Relaxed structures from a DFT study of these cases:
- a top Zr atom (originally bonded to 6 O) carrying 2 acac (the surface has 2 H on its O atoms) on bare monoclinic ZrO2(-111)
- a top Zr atom (originally bonded to 6 O) carrying 3 acac (the surface has 3 H on its O atoms) on bare monoclinic ZrO2(-111)
- the reaction Zr(acac)2* + Hacac(g) → Zr(acac)3* + H* (on O) at a top Zr atom (originally bonded to 6 O) on bare monoclinic ZrO2(-111)

They can include metastable forms and reference structures, such as a clean host or a free molecule. Learned potentials proposed many of the starting structures, and made any amorphous part.

A slab (C15H24O78Zr36), relaxed in r2SCAN+rVV10 with the first 36 atoms held:
153
Lattice="11.9703 0 0 -4.9808 11.1149 0 0 0 27.5" pbc="T T F"
O 8.003 3.232 6
O 2.352 6.937 6
O -3.298 10.642 6
O 10.682 0.442 6.446
O 5.031 4.147 6.446
O -0.619 7.852 6.446
O 4.436 0.532 6.537
O -1.214 4.237 6.537
O 5.106 7.942 6.537
O 8.232 0.659 6.926
Zr 9.528 2.347 6.899
O 2.582 4.364 6.926
Zr 3.877 6.052 6.899
O -3.069 8.069 6.926
Zr -1.773 9.757 6.899
O 1.8 2.027 7.142
O 8.12 5.732 7.142
O 2.47 9.437 7.142
Zr 3.832 2.599 7.155
Zr -1.819 6.304 7.155
Zr 4.501 10.009 7.155
Zr 6.307 0.128 7.431
Zr 0.589 0.353 7.428
Zr 0.657 3.833 7.431
Zr 6.909 4.058 7.428
Zr 6.976 7.538 7.431
Zr 1.258 7.763 7.428
O 5.876 2.143 7.948
O 0.226 5.848 7.948
O 6.546 9.553 7.948
O -0.562 2.257 8.149
O 5.758 5.962 8.149
O 0.108 9.667 8.149
O 8.593 3.098 8.498
O 2.943 6.803 8.498
O -2.708 10.508 8.498
O 3.77 2.982 9.138
O -1.866 6.661 9.128
O 4.439 10.39 9.146
O 6.703 0.202 9.522
O 1.057 3.92 9.51
O 7.35 7.621 9.506
O 0.252 0.33 9.718
O 0.917 7.712 9.734
O 6.567 4.014 9.758
Zr 6.177 9.494 10.045
Zr 5.551 2.087 10.104
Zr -0.111 5.759 10.073
O 4.257 0.472 10.185
O -1.396 4.168 10.206
O 4.905 7.882 10.191
Zr -0.268 2.309 10.273
Zr 6.051 5.991 10.286
Zr 0.402 9.709 10.266
Zr 2.951 7.309 10.49
Zr -2.677 11.044 10.478
O 9.774 1.714 10.648
Zr 8.615 3.567 10.554
O -1.568 9.154 10.594
O 4.099 5.453 10.651
Zr -2.848 7.566 10.696
Zr 8.44 0.146 10.816
Zr 2.847 3.818 10.791
O 1.759 1.919 11.109
O 8.15 5.593 11.064
O 2.436 9.301 11.094
O -4.012 9.441 11.236
O 7.312 1.959 11.328
O 1.643 5.664 11.339
O 4.509 2.9 11.664
O -1.091 6.681 11.656
O 5.212 10.292 11.703
O -0.163 2.876 12.335
O 6.186 6.592 12.276
O 0.379 10.144 12.307
O 3.254 7.377 12.635
O -2.385 11.092 12.609
H -1.029 3.089 12.722
O 8.893 3.669 12.659
O -3.245 7.541 12.771
O 8.113 0.055 12.923
O 2.491 3.767 12.988
Zr 1.511 1.804 13.327
Zr 7.979 5.455 13.258
Zr -3.679 9.533 13.3
Zr 2.185 5.776 13.421
Zr 2.056 9.245 13.361
O 0.215 0.181 13.547
O 6.536 3.941 13.455
Zr 7.732 2.134 13.59
Zr -1.244 7.297 13.604
Zr 5.117 7.306 13.747
O 0.853 7.396 13.661
Zr 5.157 10.675 13.714
O 5.752 1.531 13.808
Zr 4.568 3.317 13.854
Zr -0.537 11.021 13.868
O 6.458 8.917 13.977
O 9.831 1.592 14.137
O 4.067 5.514 14.146
O -2.214 5.812 14.319
O 3.933 9.082 14.347
O -1.87 9.184 14.295
O 3.284 1.654 14.383
O 0.89 9.957 14.791
O 6.636 6.271 14.886
O 0.5 2.435 15.028
O 1.336 5.313 15.341
H 6.239 5.464 15.254
O 8.339 3.44 15.424
O 7.731 0.82 15.472
Zr 10.758 2.384 15.739
O 4.937 3.634 15.846
O 10.655 0.056 16.07
H 2.92 7.284 16.206
H 6.441 8.48 16.307
H 5.134 2.882 16.411
C 1.561 5.679 16.535
H 4.724 8.798 16.467
O -1.143 4.331 16.584
H 3.682 5.719 16.552
C 7.665 0.96 16.712
C 7.945 3.411 16.657
C 2.855 6.383 16.827
H 8.353 5.491 16.911
H 2.381 9.978 16.892
C 5.69 8.946 16.952
C 5.952 10.409 17.072
H 6.671 4.992 17.163
C 7.716 4.72 17.339
C 7.733 2.225 17.353
C 2.504 10.837 17.547
C -0.577 4.859 17.595
C 0.675 5.475 17.602
O -0.659 2.047 17.795
H 2.936 6.677 17.872
H 5.71 8.461 17.926
H 3.362 10.704 18.213
H 1.619 10.937 18.179
C 6.481 10.875 18.278
H 7.526 2.278 18.414
H 7.854 4.636 18.415
C -0.322 1.106 18.576
H 0.995 5.871 18.555
C -1.344 4.86 18.89
H -2.038 5.705 18.889
H 10.043 3.944 18.971
H 6.733 10.141 19.029
H 1.133 2.17 19.685
H -0.683 4.964 19.749
C 0.274 1.527 19.885
H -0.454 2.13 20.434
H 0.58 0.682 20.497

A slab (C15H24O78Zr36), relaxed in r2SCAN+rVV10 with the first 36 atoms held:
153
Lattice="11.9703 0 0 -4.9808 11.1149 0 0 0 27.5" pbc="T T F"
O 8.003 3.232 6
O 2.352 6.937 6
O -3.298 10.642 6
O 10.682 0.442 6.446
O 5.031 4.147 6.446
O -0.619 7.852 6.446
O 4.436 0.532 6.537
O -1.214 4.237 6.537
O 5.106 7.942 6.537
O 8.232 0.659 6.926
Zr 9.528 2.347 6.899
O 2.582 4.364 6.926
Zr 3.877 6.052 6.899
O -3.069 8.069 6.926
Zr -1.773 9.757 6.899
O 1.8 2.027 7.142
O 8.12 5.732 7.142
O 2.47 9.437 7.142
Zr 3.832 2.599 7.155
Zr -1.819 6.304 7.155
Zr 4.501 10.009 7.155
Zr 6.307 0.128 7.431
Zr 0.589 0.353 7.428
Zr 0.657 3.833 7.431
Zr 6.909 4.058 7.428
Zr 6.976 7.538 7.431
Zr 1.258 7.763 7.428
O 5.876 2.143 7.948
O 0.226 5.848 7.948
O 6.546 9.553 7.948
O -0.562 2.257 8.149
O 5.758 5.962 8.149
O 0.108 9.667 8.149
O 8.593 3.098 8.498
O 2.943 6.803 8.498
O -2.708 10.508 8.498
O 3.78 3.001 9.127
O -1.875 6.674 9.132
O 4.449 10.391 9.15
O 6.712 0.216 9.513
O 1.04 3.915 9.513
O 7.365 7.622 9.513
O 0.253 0.318 9.733
O 6.559 4.015 9.737
O 0.915 7.723 9.735
O 4.251 0.471 10.122
Zr 5.552 2.068 10.068
Zr -0.115 5.778 10.081
Zr 6.184 9.494 10.069
O -1.408 4.165 10.213
O 4.908 7.886 10.186
Zr -0.282 2.305 10.275
Zr 6.048 6.019 10.286
Zr 0.415 9.714 10.281
Zr 8.589 3.568 10.496
Zr 2.946 7.318 10.514
Zr -2.661 11.01 10.463
O 9.756 1.734 10.614
O 4.118 5.445 10.649
O -1.536 9.142 10.632
Zr 2.81 3.873 10.749
Zr 8.457 0.149 10.817
Zr -2.822 7.536 10.757
O 1.801 1.899 11.053
O 8.098 5.588 11.077
O 2.462 9.315 11.079
O 7.304 1.983 11.316
O 1.666 5.693 11.289
O -3.982 9.397 11.272
O 4.471 2.867 11.641
O -1.152 6.586 11.657
O 5.245 10.342 11.716
O -0.15 2.848 12.325
O 6.165 6.666 12.301
O 0.48 10.363 12.264
O 2.64 0.002 12.587
O 8.914 3.689 12.632
O 3.288 7.388 12.656
O 8.135 0.097 12.917
O 2.465 3.789 12.91
O -3.179 7.473 12.888
Zr 1.569 1.769 13.18
Zr 7.836 5.498 13.242
O 0.822 7.644 13.228
O 6.459 3.97 13.271
Zr 2.099 9.286 13.342
Zr -3.636 9.492 13.328
O 0.281 0.215 13.504
Zr 2.024 5.836 13.463
Zr 7.679 2.097 13.576
Zr 4.522 3.384 13.619
Zr -1.282 3.636 13.745
Zr -1.109 7.092 13.725
Zr 5.064 7.35 13.798
Zr 5.206 10.795 13.767
O 5.707 1.594 13.883
O 0.136 5.207 13.857
Zr -0.518 10.997 13.855
O 9.791 1.756 14.028
O 6.494 8.931 13.992
O 4.096 5.401 14.122
O -1.792 9.192 14.233
O -2.317 5.462 14.251
O 3.983 9.164 14.338
O 3.221 1.731 14.424
O 0.909 9.98 14.783
O 6.617 6.3 14.926
O 0.312 2.578 14.981
O 7.963 3.565 15.28
H 6.232 5.508 15.321
O 2.095 6.699 15.445
O 7.759 0.89 15.454
O -0.656 7.123 15.837
O 5.89 11.109 15.873
H 4.208 2.446 15.964
O 4.84 3.19 16.038
C 0.699 2.461 16.218
H 5.701 2.765 16.172
H 2.273 3.898 16.195
C 8.235 3.504 16.537
C 2.176 7.191 16.61
H 4.098 8.074 16.606
C 7.959 1.061 16.68
H 0.719 4.535 16.663
H 9.436 5.251 16.673
C 11.741 0.144 16.755
C 1.378 3.669 16.782
C -0.247 7.691 16.885
C 0.546 1.321 16.988
H 4.085 6.357 17.045
H -1.682 9.22 17.017
H 7.769 5.514 17.08
H 7.102 9.197 17.093
C 8.588 4.801 17.199
C 3.563 7.308 17.18
H 3.828 10.33 17.219
C 8.195 2.324 17.27
C 1.081 7.652 17.345
H 2.08 10.351 17.263
C 2.968 10.934 17.519
C -1.283 8.442 17.674
C 6.958 10.097 17.697
H 1.655 3.554 17.828
H 1.07 1.337 17.936
H -2.114 7.772 17.91
H 3.57 7.594 18.231
H 8.395 2.371 18.331
H 8.817 4.67 18.255
H 1.287 8.103 18.307
H 6.041 9.946 18.274
H -4.175 10.228 18.379
H 7.993 0.024 18.588
H -0.891 8.886 18.587

A slab (C15H24O78Zr36), relaxed in r2SCAN+rVV10 with the first 36 atoms held:
153
Lattice="11.9703 0 0 -4.9808 11.1149 0 0 0 27.5" pbc="T T F"
O 8.003 3.232 6
O 2.352 6.937 6
O -3.298 10.642 6
O 10.682 0.442 6.446
O 5.031 4.147 6.446
O -0.619 7.852 6.446
O 4.436 0.532 6.537
O -1.214 4.237 6.537
O 5.106 7.942 6.537
O 8.232 0.659 6.926
Zr 9.528 2.347 6.899
O 2.582 4.364 6.926
Zr 3.877 6.052 6.899
O -3.069 8.069 6.926
Zr -1.773 9.757 6.899
O 1.8 2.027 7.142
O 8.12 5.732 7.142
O 2.47 9.437 7.142
Zr 3.832 2.599 7.155
Zr -1.819 6.304 7.155
Zr 4.501 10.009 7.155
Zr 6.307 0.128 7.431
Zr 0.589 0.353 7.428
Zr 0.657 3.833 7.431
Zr 6.909 4.058 7.428
Zr 6.976 7.538 7.431
Zr 1.258 7.763 7.428
O 5.876 2.143 7.948
O 0.226 5.848 7.948
O 6.546 9.553 7.948
O -0.562 2.257 8.149
O 5.758 5.962 8.149
O 0.108 9.667 8.149
O 8.593 3.098 8.498
O 2.943 6.803 8.498
O -2.708 10.508 8.498
O 3.788 2.987 9.121
O -1.879 6.648 9.147
O 4.437 10.347 9.144
O 6.701 0.199 9.511
O 1.029 3.927 9.522
O 7.364 7.632 9.507
O 0.254 0.3 9.746
O 0.919 7.72 9.734
O 6.56 4.008 9.752
Zr 6.207 9.48 10.035
Zr 5.556 2.068 10.052
Zr -0.113 5.767 10.067
O 4.257 0.468 10.167
O 4.917 7.88 10.222
O -1.38 4.166 10.324
Zr 6.045 5.995 10.261
Zr 0.399 9.7 10.279
Zr -0.287 2.287 10.367
O 9.701 1.712 10.547
Zr 2.96 7.305 10.527
Zr -2.673 11.022 10.477
Zr 8.615 3.573 10.561
O 4.099 5.436 10.62
O -1.561 9.147 10.615
Zr 2.793 3.853 10.723
Zr 8.437 0.149 10.777
Zr -2.843 7.537 10.76
O 1.854 1.909 11.033
O 8.108 5.612 11.056
O 2.449 9.291 11.112
O 7.274 1.965 11.314
O 1.638 5.699 11.314
O -4 9.388 11.309
O 4.497 2.894 11.633
O -1.071 6.702 11.667
O 5.262 10.364 11.66
O 6.103 6.515 12.287
O 0.423 10.252 12.298
O -0.281 2.324 12.369
O -2.448 11.105 12.634
O 8.779 3.672 12.698
O 3.248 7.32 12.694
O 2.416 3.765 12.842
O 8.14 0.075 12.873
O -3.152 7.452 12.891
Zr 1.397 1.798 13.228
Zr 7.72 5.479 13.267
Zr 2.043 5.758 13.44
Zr 2.129 9.288 13.36
Zr -3.603 9.496 13.367
Zr 7.699 2.14 13.498
O 6.409 3.926 13.457
Zr 4.467 3.294 13.59
Zr -1.104 7.141 13.641
O 0.888 7.618 13.576
Zr 5.243 10.607 13.635
O 6.462 8.887 13.83
O 5.762 1.569 13.857
O -0.022 5.257 13.855
Zr 5.158 7.206 13.88
Zr -0.502 11.03 13.874
O 0.304 0.131 13.991
O 3.984 5.336 14.191
O -1.727 9.146 14.251
O 3.315 1.728 14.392
O 4.006 9.113 14.372
O 9.467 1.262 14.512
O -2.387 5.595 14.637
O 6.689 6.317 14.796
O 1.006 10.109 14.814
O 0.829 3.035 15.017
H 9.963 1.826 15.134
H 9.113 5.875 15.439
O 7.928 3.11 15.551
Zr -0.482 4.618 15.676
O 1.677 5.591 15.743
H 1.277 2.623 15.766
O -0.611 6.908 15.995
H 6.606 1.026 16.402
O 10.699 2.655 16.41
H 4.163 5.816 16.376
H 5.457 2.331 16.546
H -1.305 9.276 16.483
C 7.494 2.962 16.723
C 2.121 6.381 16.66
C 0.055 7.692 16.764
H 9.115 0.71 16.996
C 6.399 1.948 16.952
O -2.179 4.979 17.076
H 5.716 11.073 17.12
C 3.492 6.111 17.185
C 1.363 7.427 17.173
C -0.672 8.885 17.28
C 10.719 2.039 17.516
C 10.036 0.704 17.577
O 0.473 4.373 17.63
H 0.007 9.65 17.648
H 3.41 5.239 17.844
H 3.894 6.947 17.755
C 7.941 3.686 17.855
H 1.826 8.105 17.877
H 6.255 1.731 18.01
C 8.966 4.628 17.976
H -1.327 8.552 18.093
H 9.84 0.4 18.603
C 0.249 3.638 18.647
C -0.573 2.515 18.652
H 7.394 3.488 18.767
H 8.784 6.379 19.161
C 9.122 5.347 19.293
H -0.648 1.94 19.564
H -1.792 5.386 19.564
H 2.055 3.837 19.751
C 0.989 4.031 19.894
H 8.547 4.893 20.098
H 0.88 5.105 20.052
H 0.648 3.487 20.773

A slab (C15H24O78Zr36), relaxed in r2SCAN+rVV10 with the first 36 atoms held:
153
Lattice="11.9703 0 0 -4.9808 11.1149 0 0 0 27.5" pbc="T T F"
O 8.003 3.232 6
O 2.352 6.937 6
O -3.298 10.642 6
O 10.682 0.442 6.446
O 5.031 4.147 6.446
O -0.619 7.852 6.446
O 4.436 0.532 6.537
O -1.214 4.237 6.537
O 5.106 7.942 6.537
O 8.232 0.659 6.926
Zr 9.528 2.347 6.899
O 2.582 4.364 6.926
Zr 3.877 6.052 6.899
O -3.069 8.069 6.926
Zr -1.773 9.757 6.899
O 1.8 2.027 7.142
O 8.12 5.732 7.142
O 2.47 9.437 7.142
Zr 3.832 2.599 7.155
Zr -1.819 6.304 7.155
Zr 4.501 10.009 7.155
Zr 6.307 0.128 7.431
Zr 0.589 0.353 7.428
Zr 0.657 3.833 7.431
Zr 6.909 4.058 7.428
Zr 6.976 7.538 7.431
Zr 1.258 7.763 7.428
O 5.876 2.143 7.948
O 0.226 5.848 7.948
O 6.546 9.553 7.948
O -0.562 2.257 8.149
O 5.758 5.962 8.149
O 0.108 9.667 8.149
O 8.593 3.098 8.498
O 2.943 6.803 8.498
O -2.708 10.508 8.498
O 3.79 2.986 9.123
O -1.882 6.647 9.149
O 4.432 10.335 9.145
O 6.694 0.195 9.514
O 1.028 3.932 9.518
O 7.368 7.631 9.509
O 0.246 0.291 9.739
O 0.922 7.724 9.73
O 6.566 4.007 9.755
Zr 6.207 9.475 10.039
Zr 5.554 2.069 10.054
Zr -0.116 5.768 10.071
O 4.253 0.467 10.188
O 4.921 7.872 10.221
O -1.374 4.162 10.34
Zr 6.052 5.991 10.267
Zr 0.38 9.7 10.277
Zr -0.275 2.282 10.357
O 9.693 1.708 10.512
Zr 2.969 7.274 10.499
Zr -2.694 11.042 10.487
Zr 8.618 3.569 10.564
O 4.106 5.427 10.62
O -1.569 9.155 10.609
Zr 2.781 3.832 10.737
Zr 8.446 0.163 10.768
Zr -2.836 7.539 10.772
O 1.836 1.923 11.018
O 8.118 5.61 11.067
O 2.459 9.275 11.102
O 7.27 1.961 11.319
O 1.646 5.702 11.307
O -4.007 9.386 11.322
O 4.493 2.877 11.644
O -1.062 6.718 11.664
O 5.254 10.358 11.666
O -0.349 2.221 12.346
O 6.119 6.519 12.291
O 0.435 10.223 12.323
O -2.45 11.089 12.632
O 8.783 3.652 12.693
O 3.259 7.338 12.677
O 8.131 0.063 12.867
O 2.412 3.777 12.857
O -3.134 7.457 12.916
Zr 2.22 9.21 13.23
Zr 7.742 5.461 13.275
Zr 1.279 1.864 13.376
O 6.402 3.904 13.419
Zr 2.033 5.764 13.448
Zr -3.604 9.489 13.381
Zr 7.69 2.138 13.509
Zr 4.458 3.294 13.598
O 0.908 7.68 13.588
Zr 5.25 10.618 13.644
Zr -1.085 7.11 13.666
O 0.017 5.307 13.798
O 6.453 8.877 13.844
Zr -0.618 11.048 13.795
O 5.774 1.506 13.909
Zr 5.177 7.188 13.886
O 0.288 0.098 14.015
O 3.995 5.34 14.185
O 3.322 1.704 14.331
O -1.7 9.201 14.265
O 3.989 9.114 14.363
O 9.395 1.215 14.583
O -2.385 5.545 14.585
O 6.682 6.277 14.803
O 0.687 2.977 14.948
O 1.035 10.093 14.92
H 9.85 1.767 15.256
H 1.568 10.74 15.394
O 7.922 3.175 15.543
H 9.222 5.767 15.458
Zr -0.366 4.429 15.625
O 1.68 5.597 15.718
O -0.619 6.947 15.917
H 5.326 4.081 16.008
H 5.54 2.306 16.089
H 4.153 5.931 16.444
O 10.607 2.6 16.467
C 5.777 3.253 16.575
C 7.26 3.517 16.567
H -1.325 9.294 16.576
C 2.078 6.361 16.684
C -0.006 7.662 16.773
O -2.059 5.003 17.064
H 10.173 0.014 17.242
C 3.43 6.079 17.248
C 1.297 7.378 17.21
H 8.739 1.027 17.3
C -0.766 8.798 17.369
C 10.57 2.072 17.615
H 5.346 3.28 17.575
O 0.526 4.273 17.617
C 7.78 4.153 17.713
C 9.707 0.851 17.77
H 3.363 5.119 17.77
C 8.998 4.817 17.916
H 3.764 6.848 17.941
H -0.123 9.502 17.894
H 1.722 8.001 17.985
H -1.495 8.383 18.074
H 7.082 4.235 18.537
C 0.261 3.583 18.65
C -0.667 2.543 18.714
H 9.575 0.575 18.814
H 8.886 6.528 19.182
C 9.208 5.485 19.257
H -1.699 5.484 19.5
H -0.783 2.027 19.656
H 2.105 3.658 19.705
C 1.061 3.938 19.873
H 1.041 5.021 20.013
H 8.641 5.011 20.056
H 0.703 3.438 20.77

A slab (C15H24O78Zr36), relaxed in r2SCAN+rVV10 with the first 36 atoms held:
153
Lattice="11.9703 0 0 -4.9808 11.1149 0 0 0 27.5" pbc="T T F"
O 8.003 3.232 6
O 2.352 6.937 6
O -3.298 10.642 6
O 10.682 0.442 6.446
O 5.031 4.147 6.446
O -0.619 7.852 6.446
O 4.436 0.532 6.537
O -1.214 4.237 6.537
O 5.106 7.942 6.537
O 8.232 0.659 6.926
Zr 9.528 2.347 6.899
O 2.582 4.364 6.926
Zr 3.877 6.052 6.899
O -3.069 8.069 6.926
Zr -1.773 9.757 6.899
O 1.8 2.027 7.142
O 8.12 5.732 7.142
O 2.47 9.437 7.142
Zr 3.832 2.599 7.155
Zr -1.819 6.304 7.155
Zr 4.501 10.009 7.155
Zr 6.307 0.128 7.431
Zr 0.589 0.353 7.428
Zr 0.657 3.833 7.431
Zr 6.909 4.058 7.428
Zr 6.976 7.538 7.431
Zr 1.258 7.763 7.428
O 5.876 2.143 7.948
O 0.226 5.848 7.948
O 6.546 9.553 7.948
O -0.562 2.257 8.149
O 5.758 5.962 8.149
O 0.108 9.667 8.149
O 8.593 3.098 8.498
O 2.943 6.803 8.498
O -2.708 10.508 8.498
O 3.773 2.95 9.133
O -1.874 6.67 9.138
O 4.434 10.37 9.143
O 6.696 0.202 9.51
O 1.044 3.912 9.505
O 7.359 7.621 9.519
O 0.253 0.315 9.72
O 6.565 4.008 9.748
O 0.912 7.717 9.739
Zr 5.571 2.052 10.059
Zr -0.134 5.767 10.056
Zr 6.204 9.489 10.063
O 4.243 0.477 10.217
O -1.394 4.158 10.221
O 4.929 7.874 10.234
Zr -0.279 2.286 10.262
Zr 6.05 5.989 10.288
Zr 0.399 9.711 10.283
Zr 8.607 3.569 10.543
Zr 2.959 7.309 10.493
Zr -2.696 11.001 10.516
O 9.753 1.721 10.603
O 4.084 5.424 10.571
O -1.555 9.146 10.61
Zr 2.807 3.838 10.729
Zr 8.447 0.147 10.804
Zr -2.863 7.582 10.758
O 1.773 1.895 11.098
O 8.136 5.594 11.069
O 2.451 9.3 11.096
O 7.301 1.96 11.307
O 1.635 5.669 11.301
O -4.014 9.437 11.299
O 4.561 2.953 11.64
O -1.112 6.613 11.674
O 5.228 10.361 11.663
O -0.219 2.728 12.328
O 6.077 6.39 12.335
O 0.431 10.27 12.29
O 3.319 7.277 12.595
O 8.853 3.624 12.672
O -2.463 11.071 12.718
H -1.038 3.007 12.77
O -3.237 7.521 12.816
O 8.134 0.075 12.929
O 2.493 3.773 12.866
Zr 1.514 1.822 13.323
Zr 7.929 5.469 13.269
Zr 2.06 9.263 13.34
Zr 2.098 5.765 13.372
O 0.936 7.568 13.502
Zr -3.613 9.472 13.531
Zr 7.781 2.117 13.586
Zr 4.59 3.297 13.603
Zr -1.149 7.05 13.641
O 6.538 3.949 13.667
O 6.39 8.84 13.738
Zr 5.146 10.564 13.692
O 5.783 1.558 13.779
Zr 5.07 7.224 13.808
O 0.198 0.226 13.899
Zr -0.497 11 13.896
O -1.568 9.047 14.069
O 9.774 1.415 14.325
O 3.941 5.414 14.317
O 3.911 9.011 14.304
O 3.363 1.766 14.351
O 0.289 5.428 14.367
O -2.449 5.77 14.438
H 0.065 4.519 14.648
O 1.008 10.088 14.812
O 0.639 2.732 14.904
O 6.726 6.369 14.933
H 7.319 6.994 15.374
O 7.827 2.603 15.67
O -3.642 9.11 15.724
Zr 11.204 1.703 15.758
O 5.438 10.703 16.097
O 10.317 3.53 16.248
H 5.633 4.447 16.166
H 5.434 2.682 16.419
H -2.219 7.151 16.355
H 5.9 8.108 16.362
C -2.593 9.265 16.44
H 4.157 8.383 16.533
O 0.902 0.597 16.594
C 7.432 3.42 16.554
H -0.773 8.175 16.669
H 2.621 2.598 16.765
C 5.954 3.58 16.758
C -1.841 8.039 16.866
C -2.106 10.504 16.888
C 2.107 0.567 16.954
C 5.129 8.526 17.011
C 9.708 4.176 17.157
C 5.387 9.99 17.159
C 8.323 4.179 17.325
H -1.143 10.502 17.386
C 2.691 1.821 17.532
H -0.67 5.535 17.52
H 3.725 1.7 17.849
H 5.698 3.783 17.799
O 10.804 1.669 17.92
H -1.95 7.9 17.944
H 5.154 8.01 17.967
H 7.907 4.819 18.092
C -1.383 4.944 18.096
H 2.078 2.142 18.379
C 5.531 10.502 18.45
H -0.808 4.211 18.669
C 10.684 0.735 18.768
H -1.942 5.582 18.779
H 5.445 9.802 19.268
C 10.712 1.163 20.208
H -0.317 1.679 20.408
H 9.91 1.886 20.375
H 10.6 0.33 20.898

A slab (C15H24O78Zr36), relaxed in r2SCAN+rVV10 with the first 36 atoms held:
153
Lattice="11.9703 0 0 -4.9808 11.1149 0 0 0 27.5" pbc="T T F"
O 8.003 3.232 6
O 2.352 6.937 6
O -3.298 10.642 6
O 10.682 0.442 6.446
O 5.031 4.147 6.446
O -0.619 7.852 6.446
O 4.436 0.532 6.537
O -1.214 4.237 6.537
O 5.106 7.942 6.537
O 8.232 0.659 6.926
Zr 9.528 2.347 6.899
O 2.582 4.364 6.926
Zr 3.877 6.052 6.899
O -3.069 8.069 6.926
Zr -1.773 9.757 6.899
O 1.8 2.027 7.142
O 8.12 5.732 7.142
O 2.47 9.437 7.142
Zr 3.832 2.599 7.155
Zr -1.819 6.304 7.155
Zr 4.501 10.009 7.155
Zr 6.307 0.128 7.431
Zr 0.589 0.353 7.428
Zr 0.657 3.833 7.431
Zr 6.909 4.058 7.428
Zr 6.976 7.538 7.431
Zr 1.258 7.763 7.428
O 5.876 2.143 7.948
O 0.226 5.848 7.948
O 6.546 9.553 7.948
O -0.562 2.257 8.149
O 5.758 5.962 8.149
O 0.108 9.667 8.149
O 8.593 3.098 8.498
O 2.943 6.803 8.498
O -2.708 10.508 8.498
O 3.774 2.966 9.142
O -1.865 6.677 9.133
O 4.442 10.393 9.131
O 6.699 0.215 9.51
O 1.049 3.921 9.508
O 7.361 7.621 9.511
O 0.248 0.32 9.724
O 6.566 4.014 9.747
O 0.911 7.715 9.735
Zr 6.21 9.486 10.048
Zr 5.563 2.063 10.058
Zr -0.125 5.767 10.059
O 4.249 0.486 10.192
O -1.409 4.165 10.175
O 4.923 7.866 10.182
Zr -0.278 2.292 10.275
Zr 6.044 6 10.287
Zr 0.398 9.712 10.285
Zr 8.611 3.592 10.533
Zr 2.962 7.318 10.492
Zr -2.69 11.03 10.517
O 4.09 5.428 10.61
O -1.542 9.151 10.621
O 9.766 1.724 10.675
Zr -2.85 7.58 10.738
Zr 8.442 0.134 10.789
Zr 2.796 3.837 10.754
O 1.767 1.91 11.107
O 8.128 5.609 11.063
O 2.438 9.303 11.083
O 7.294 1.975 11.321
O 1.649 5.684 11.305
O -3.989 9.428 11.26
O 5.154 10.243 11.634
O 4.568 2.957 11.665
O -1.106 6.608 11.674
O -0.136 2.95 12.287
O 6.111 6.481 12.331
O 0.442 10.29 12.297
O 3.327 7.328 12.611
H -0.958 3.199 12.737
O 8.809 3.682 12.657
O -2.349 11.087 12.672
O -3.219 7.536 12.802
O 8.129 0.076 12.905
O 2.485 3.791 12.901
O 0.167 0.207 13.25
Zr 7.914 5.515 13.274
Zr 1.429 1.832 13.37
Zr 2.109 5.797 13.372
Zr 2.086 9.289 13.361
Zr -3.589 9.527 13.418
Zr 7.764 2.132 13.509
O 0.936 7.587 13.492
Zr 4.555 3.31 13.627
Zr -1.148 7.068 13.647
Zr 5.214 10.633 13.634
O 5.79 1.573 13.843
O 6.545 3.962 13.789
Zr 5.082 7.294 13.817
O 6.472 8.884 13.876
Zr -0.514 11.009 13.886
O 9.737 1.473 14.194
O -1.612 9.019 14.167
O 3.957 5.445 14.312
O 3.96 9.068 14.344
O 3.339 1.797 14.362
O 0.313 5.443 14.389
O -2.443 5.76 14.425
H 0.058 4.548 14.675
O 1 10.087 14.815
O 0.302 2.537 14.898
O 6.628 6.386 14.977
H 6.348 5.559 15.384
O -3.383 10.59 15.395
O 8.274 2.693 15.703
Zr 10.653 2.074 15.899
O 5.826 10.951 15.878
H 5.844 2.366 16.123
C 7.646 3.443 16.542
O -1.468 4.076 16.611
C -3.415 10.179 16.587
H 4.272 9.029 16.715
H -1.409 9.507 16.72
C 6.203 3.127 16.816
H 5.567 4.016 16.777
C 6.084 10.087 16.819
C 9.606 4.861 17.04
H -0.939 6.439 17.063
C 8.251 4.509 17.187
H -2.647 6.974 17.154
C 7.365 9.761 17.225
H 3.288 0.014 17.338
C -2.103 10.115 17.308
O 0.261 1.797 17.466
C -1.922 6.224 17.476
C 4.889 9.498 17.487
H 7.615 5.19 17.74
O 9.563 1.621 17.782
H 6.12 2.724 17.831
H 4.28 10.304 17.905
H 7.461 9.18 18.133
H 5.153 8.777 18.258
H -2.184 9.727 18.322
H -1.856 6.257 18.569
C 0.274 1.919 18.723
H 2.282 2.618 18.772
C 9.816 1.772 19.018
H 2.065 0.972 19.353
C 1.631 1.975 19.366
C -0.873 1.964 19.533
H 8.048 0.821 19.732
H 7.986 2.576 19.716
C 8.63 1.721 19.938
H 1.593 2.323 20.397
H -0.751 2.077 20.601
H 8.911 1.748 20.989
